Relaxed surfaces of Sc3Mg4Al (Immm)

Miller indices refer to the conventional cell with roughly a = 3.5 Å, b = 5.0 Å, c = 19.9 Å. A slab's termination, or an adsorbate's site, needn't be the most stable one. Unless it was free, the lattice is the bulk crystal's, which may come from another functional.

A (001) slab with Mg2 beyond the crystal's formula (AlMg6Sc3), relaxed in PBEsol:
10
Lattice="3.4747 0 0 0 4.9619 0 0 0 25.0106" pbc="T T F"
Mg 0 0 7.555
Mg 1.737 2.481 7.6
Mg 1.737 0 9.977
Sc 0 2.481 10.181
Sc 0 0 12.505
Al 1.737 2.481 12.505
Sc 0 2.481 14.83
Mg 1.737 0 15.034
Mg 1.737 2.481 17.411
Mg 0 0 17.455

A (001) slab with Mg6 beyond the crystal's formula (AlMg10Sc3), relaxed in PBEsol:
14
Lattice="3.4747 0 0 0 4.9619 0 0 0 30.3071" pbc="T T F"
Mg 1.737 0 7.405
Mg 0 2.481 7.699
Mg 0 0 10.034
Mg 1.737 2.481 10.279
Mg 1.737 0 12.557
Sc 0 2.481 12.873
Sc 0 0 15.154
Al 1.737 2.481 15.154
Sc 0 2.481 17.434
Mg 1.737 0 17.75
Mg 1.737 2.481 20.028
Mg 0 0 20.273
Mg 0 2.481 22.608
Mg 1.737 0 22.902

A (001) slab with Mg2 beyond the crystal's formula (Al2Mg10Sc6), relaxed in PBEsol:
18
Lattice="3.4747 0 0 0 9.9238 0 0 0 25.0106" pbc="T T F"
Mg 1.737 2.504 7.629
Mg 1.737 7.42 7.629
Mg 0 0 7.755
Mg 1.737 4.962 9.5
Sc 0 2.494 10.183
Sc 0 7.429 10.183
Mg 1.737 0 10.251
Sc 0 4.962 12.227
Al 1.737 2.481 12.505
Al 1.737 7.443 12.505
Sc 0 0 12.784
Sc 0 2.467 14.828
Mg 1.737 4.962 14.76
Sc 0 7.456 14.828
Mg 1.737 0 15.51
Mg 0 4.962 17.255
Mg 1.737 2.458 17.382
Mg 1.737 7.465 17.382
